Relaxed structures: Fm-3m SrF2(110) on I-42d AgGaS2(101)

3 cells of SrF2(110) on 2 of AgGaS2(101), with [001] along [010]; the film is strained by −0.7% and −3.7% in the plane and +2.0% along its normal. The learned potential PET-MAD placed the film on the substrate, for up to three pairs of terminations. DFT then relaxed up to 6 Å on each side of the interface, with the rest of the substrate held and the rest of the film rigid, and the same atoms of each slab alone.

The interface (20 Ag, 54 F, 20 Ga, 40 S and 27 Sr atoms), relaxed in r2SCAN+rVV10:
161
Lattice="5.7346 0 0 0 11.8003 0 0 0 56" pbc="T T F"
S 0.87 5.686 6.564
S 3.737 11.586 6.564
Ag 2.686 4.28 7.025
Ag 5.554 10.181 7.025
Ag 5.454 1.109 7.809
Ag 2.586 7.009 7.809
S 4.417 3.369 8.338
S 1.55 9.27 8.338
Ga 0.081 5.209 8.602
Ga 2.948 11.109 8.602
S 1.679 1.091 9.329
S 4.546 6.991 9.329
Ga 2.863 2.936 9.982
Ga 5.731 8.836 9.982
S 1.426 4.65 10.399
S 4.293 10.55 10.399
Ag 0.019 0.664 11.203
Ag 2.886 6.564 11.203
S 4.084 2.476 11.846
S 1.216 8.376 11.846
Ag 0 4.3 12.473
Ag 2.867 10.2 12.473
S 1.434 0.329 13.289
S 4.301 6.229 13.289
Ga 2.867 2.046 13.725
Ga 0 7.947 13.725
S 1.651 3.87 14.352
S 4.518 9.77 14.352
Ga 2.867 5.693 14.979
Ga 0 11.593 14.979
S 4.301 1.511 15.415
S 1.434 7.411 15.415
Ag 0 3.44 16.232
Ag 2.867 9.34 16.232
S 4.084 5.263 16.858
S 1.216 11.163 16.858
Ag 2.867 1.186 17.484
Ag 0 7.087 17.484
S 1.434 3.115 18.301
S 4.301 9.015 18.301
Ga 2.867 4.833 18.737
Ga 0 10.733 18.737
S 4.518 0.756 19.364
S 1.651 6.657 19.364
Ga 0 2.58 19.99
Ga 2.867 8.48 19.99
S 4.301 4.298 20.427
S 1.434 10.198 20.427
Ag 2.867 0.326 21.243
Ag 0 6.227 21.243
S 1.216 2.15 21.87
S 4.084 8.05 21.87
Ag 2.867 3.973 22.496
Ag 0 9.873 22.496
S 4.301 0.002 23.313
S 1.434 5.902 23.313
Ga 0 1.72 23.749
Ga 2.867 7.62 23.749
S 4.518 3.543 24.376
S 1.651 9.443 24.376
Ga 0 5.367 25.002
Ga 2.867 11.267 25.002
S 1.446 1.188 25.443
S 4.298 7.078 25.452
Ag 2.843 3.154 26.291
Ag 0.065 8.985 26.317
S 1.219 5.005 26.876
S 4.051 10.759 26.877
Ag 0.185 0.497 27.55
Ag 3.064 6.683 27.64
S 4.543 2.63 28.114
S 1.466 8.556 28.376
Ga 5.725 4.53 28.751
Ga 2.926 10.288 28.81
Ga 2.642 2.257 29.144
S 1.696 0.295 29.551
S 4.466 6.156 29.674
Ga 5.599 8.104 29.953
S 1.589 3.862 30.198
S 4.374 9.895 30.469
F 0.819 7.863 31.563
Sr 2.018 9.904 32.75
F 3.316 0.073 32.829
F 3.35 3.876 32.835
Sr 1.997 5.809 32.764
Sr 1.847 1.972 32.906
F 3.279 7.83 32.943
F 0.536 11.768 32.888
F 0.529 3.97 33.017
F 0.489 6.079 34.733
F 0.488 9.655 34.708
Sr 4.739 3.927 34.837
Sr 4.758 11.784 34.783
F 0.459 1.946 34.923
F 3.274 1.956 34.92
F 3.247 5.856 34.902
Sr 4.627 7.859 34.94
F 3.25 9.859 34.88
F 0.376 3.95 36.928
Sr 1.825 5.886 36.935
Sr 1.829 9.831 36.929
F 0.372 11.755 36.915
F 3.314 11.774 36.944
Sr 1.855 1.949 36.95
F 3.303 3.933 36.96
F 0.348 7.862 36.959
F 3.278 7.858 36.959
F 0.432 1.956 39.016
F 3.234 1.955 39.016
Sr 4.701 3.922 39.016
F 0.432 5.89 39.016
F 3.234 5.888 39.016
Sr 4.701 7.856 39.016
F 0.432 9.823 39.016
F 3.234 9.822 39.016
Sr 4.701 11.789 39.016
Sr 1.834 1.956 41.099
F 0.367 3.922 41.098
F 3.299 3.923 41.098
Sr 1.834 5.889 41.099
F 0.367 7.855 41.098
F 3.299 7.856 41.098
Sr 1.834 9.823 41.099
F 0.367 11.788 41.098
F 3.299 11.79 41.098
F 0.432 1.956 43.181
F 3.234 1.955 43.181
Sr 4.701 3.922 43.181
F 0.432 5.89 43.181
F 3.234 5.888 43.181
Sr 4.701 7.856 43.181
F 0.432 9.823 43.181
F 3.234 9.822 43.181
Sr 4.701 11.789 43.181
Sr 1.834 1.956 45.241
Sr 1.834 5.89 45.241
Sr 1.834 9.823 45.241
F 0.364 3.921 45.274
F 3.307 3.921 45.274
F 0.364 7.855 45.274
F 3.307 7.855 45.274
F 0.364 11.788 45.274
F 3.307 11.788 45.274
F 0.432 1.953 47.318
F 3.233 1.953 47.317
F 0.432 5.886 47.318
F 3.233 5.886 47.317
F 0.432 9.82 47.318
F 3.233 9.82 47.317
Sr 4.7 3.92 47.404
Sr 4.7 7.853 47.404
Sr 4.7 11.786 47.404
Sr 1.834 1.951 49.277
Sr 1.834 5.885 49.277
Sr 1.834 9.818 49.277
F 0.447 3.917 49.42
F 3.224 3.918 49.418
F 0.447 7.851 49.42
F 3.224 7.852 49.418
F 0.447 11.784 49.42
F 3.224 11.785 49.418

The strained slab of Fm-3m SrF2(110) alone (54 F and 27 Sr atoms), relaxed in r2SCAN+rVV10:
81
Lattice="5.7346 0 0 0 11.8003 0 0 0 30.24" pbc="T T F"
F 0.448 3.911 6.796
F 3.228 3.911 6.796
F 0.449 7.843 6.801
F 3.224 7.845 6.8
F 0.45 11.778 6.798
F 3.226 11.778 6.798
Sr 1.838 1.945 6.942
Sr 1.837 5.877 6.943
Sr 1.837 9.811 6.944
Sr 4.704 3.913 8.81
Sr 4.703 7.846 8.816
Sr 4.704 11.781 8.81
F 0.436 1.947 8.9
F 3.239 1.946 8.9
F 0.436 5.88 8.901
F 3.239 5.879 8.9
F 0.436 9.814 8.902
F 3.238 9.814 8.902
F 0.365 3.914 10.949
F 3.307 3.914 10.949
F 0.366 7.848 10.949
F 3.308 7.848 10.948
F 0.365 11.782 10.949
F 3.307 11.782 10.949
Sr 1.836 1.949 10.98
Sr 1.836 5.88 10.98
Sr 1.836 9.817 10.98
F 0.434 1.95 13.04
F 3.237 1.948 13.04
Sr 4.703 3.916 13.04
F 0.434 5.883 13.04
F 3.237 5.882 13.04
Sr 4.703 7.849 13.04
F 0.434 9.817 13.04
F 3.237 9.815 13.04
Sr 4.703 11.783 13.04
Sr 1.836 1.949 15.123
F 0.369 3.915 15.122
F 3.301 3.917 15.122
Sr 1.836 5.883 15.123
F 0.369 7.849 15.122
F 3.301 7.85 15.122
Sr 1.836 9.816 15.123
F 0.369 11.782 15.122
F 3.301 11.783 15.122
F 0.434 1.95 17.204
F 3.237 1.948 17.205
Sr 4.703 3.916 17.205
F 0.434 5.883 17.204
F 3.237 5.882 17.205
Sr 4.703 7.849 17.205
F 0.434 9.817 17.204
F 3.237 9.815 17.205
Sr 4.703 11.783 17.205
Sr 1.836 1.95 19.265
F 0.366 3.915 19.298
F 3.309 3.915 19.297
Sr 1.836 5.883 19.265
F 0.366 7.848 19.298
F 3.309 7.849 19.297
Sr 1.836 9.817 19.265
F 0.366 11.782 19.298
F 3.309 11.782 19.297
F 0.435 1.947 21.342
F 3.235 1.947 21.341
F 0.435 5.88 21.342
F 3.235 5.88 21.341
F 0.435 9.814 21.342
F 3.235 9.813 21.341
Sr 4.703 3.913 21.428
Sr 4.703 7.847 21.428
Sr 4.703 11.78 21.428
Sr 1.836 1.945 23.301
Sr 1.836 5.878 23.301
Sr 1.836 9.812 23.301
F 0.45 3.911 23.444
F 3.226 3.912 23.442
F 0.45 7.845 23.444
F 3.226 7.845 23.442
F 0.45 11.778 23.444
F 3.226 11.779 23.442

The interface (20 Ag, 54 F, 20 Ga, 40 S and 27 Sr atoms), relaxed in r2SCAN+rVV10:
161
Lattice="5.7346 0 0 0 11.8003 0 0 0 56" pbc="T T F"
S 4.384 3.413 6.615
S 1.516 9.313 6.615
S 1.589 1.16 7.411
S 4.456 7.06 7.411
Ga 5.394 5.062 7.626
Ga 2.527 10.963 7.626
Ga 2.873 2.864 8.181
Ga 0.005 8.764 8.181
S 1.555 4.713 8.741
S 4.422 10.613 8.741
Ag 0.126 0.816 9.45
Ag 2.994 6.716 9.45
S 4.058 2.475 10.12
S 1.191 8.375 10.12
Ag 5.728 4.291 10.714
Ag 2.861 10.191 10.714
S 1.434 0.329 11.568
S 4.301 6.229 11.568
Ga 2.867 2.046 12.005
Ga 0 7.947 12.005
S 1.651 3.87 12.631
S 4.518 9.77 12.631
Ga 2.867 5.693 13.258
Ga 0 11.593 13.258
S 4.301 1.511 13.694
S 1.434 7.411 13.694
Ag 0 3.44 14.511
Ag 2.867 9.34 14.511
S 4.084 5.263 15.137
S 1.216 11.163 15.137
Ag 2.867 1.186 15.764
Ag 0 7.087 15.764
S 1.434 3.115 16.58
S 4.301 9.015 16.58
Ga 2.867 4.833 17.017
Ga 0 10.733 17.017
S 4.518 0.756 17.643
S 1.651 6.657 17.643
Ga 0 2.58 18.27
Ga 2.867 8.48 18.27
S 4.301 4.298 18.706
S 1.434 10.198 18.706
Ag 2.867 0.326 19.523
Ag 0 6.227 19.523
S 1.216 2.15 20.149
S 4.084 8.05 20.149
Ag 2.867 3.973 20.775
Ag 0 9.873 20.775
S 4.301 0.002 21.592
S 1.434 5.902 21.592
Ga 0 1.72 22.029
Ga 2.867 7.62 22.029
S 4.518 3.543 22.655
S 1.651 9.443 22.655
Ga 0 5.367 23.281
Ga 2.867 11.267 23.281
S 1.434 1.184 23.718
S 4.301 7.085 23.718
Ag 2.867 3.113 24.534
Ag 0 9.014 24.534
S 1.216 4.937 25.161
S 4.084 10.837 25.161
Ag 0.066 0.794 25.838
Ag 2.885 6.737 25.804
S 4.368 2.797 26.489
S 1.417 8.668 26.617
Ga 2.886 10.345 27.037
Ga 0.046 4.481 27.079
S 1.788 0.44 27.653
S 4.513 6.296 27.689
Ga 2.999 2.355 28.224
Ga 0.047 8.095 28.373
S 4.364 9.91 28.742
S 1.394 3.864 28.802
Ag 5.567 0.35 29.084
Ag 2.585 6.095 29.234
S 4.075 1.951 30.149
S 0.891 7.524 30.339
Ag 2.666 9.106 30.252
Ag 1.725 1.633 30.881
F 3.18 9.579 32.588
F 0.362 1.68 32.657
F 3.21 5.646 32.681
Sr 4.59 3.695 32.81
F 0.268 5.587 32.838
Sr 4.673 7.58 32.795
F 0.249 9.637 32.811
Sr 4.583 11.542 32.838
F 3.2 1.703 32.987
Sr 1.759 5.644 34.739
F 0.269 3.63 34.819
F 3.214 3.7 34.847
F 0.287 7.609 34.824
F 3.229 7.633 34.781
Sr 1.731 9.569 34.752
F 3.205 11.493 34.837
F 0.26 11.581 34.825
Sr 1.742 1.711 34.881
F 0.331 1.706 36.925
F 3.151 1.705 36.902
Sr 4.614 3.692 36.908
F 0.357 5.64 36.871
F 3.145 5.657 36.883
Sr 4.615 7.608 36.894
F 0.353 9.58 36.87
F 3.138 9.566 36.885
Sr 4.609 11.527 36.916
Sr 1.746 1.709 38.971
F 0.279 3.675 38.97
F 3.211 3.677 38.97
Sr 1.746 5.643 38.971
F 0.279 7.609 38.97
F 3.211 7.61 38.97
Sr 1.746 9.576 38.971
F 0.279 11.542 38.97
F 3.211 11.543 38.97
F 0.344 1.71 41.053
F 3.147 1.709 41.053
Sr 4.613 3.676 41.053
F 0.344 5.643 41.053
F 3.147 5.642 41.053
Sr 4.613 7.61 41.053
F 0.344 9.577 41.053
F 3.147 9.575 41.053
Sr 4.613 11.543 41.053
Sr 1.746 1.709 43.136
F 0.279 3.675 43.135
F 3.211 3.677 43.135
Sr 1.746 5.643 43.136
F 0.279 7.609 43.135
F 3.211 7.61 43.135
Sr 1.746 9.576 43.136
F 0.279 11.542 43.135
F 3.211 11.543 43.135
F 0.351 1.708 45.228
F 3.144 1.708 45.229
Sr 4.614 3.677 45.196
F 0.351 5.642 45.228
F 3.144 5.642 45.229
Sr 4.614 7.61 45.196
F 0.351 9.575 45.228
F 3.144 9.575 45.229
Sr 4.614 11.543 45.196
F 0.278 3.673 47.271
F 3.212 3.673 47.273
F 0.278 7.607 47.271
F 3.212 7.607 47.273
F 0.278 11.54 47.271
F 3.212 11.54 47.273
Sr 1.745 1.707 47.358
Sr 1.745 5.64 47.358
Sr 1.745 9.573 47.358
Sr 4.614 3.672 49.232
Sr 4.614 7.605 49.232
Sr 4.614 11.538 49.232
F 0.269 1.705 49.373
F 3.227 1.704 49.374
F 0.269 5.639 49.373
F 3.227 5.638 49.374
F 0.269 9.572 49.373
F 3.227 9.571 49.374
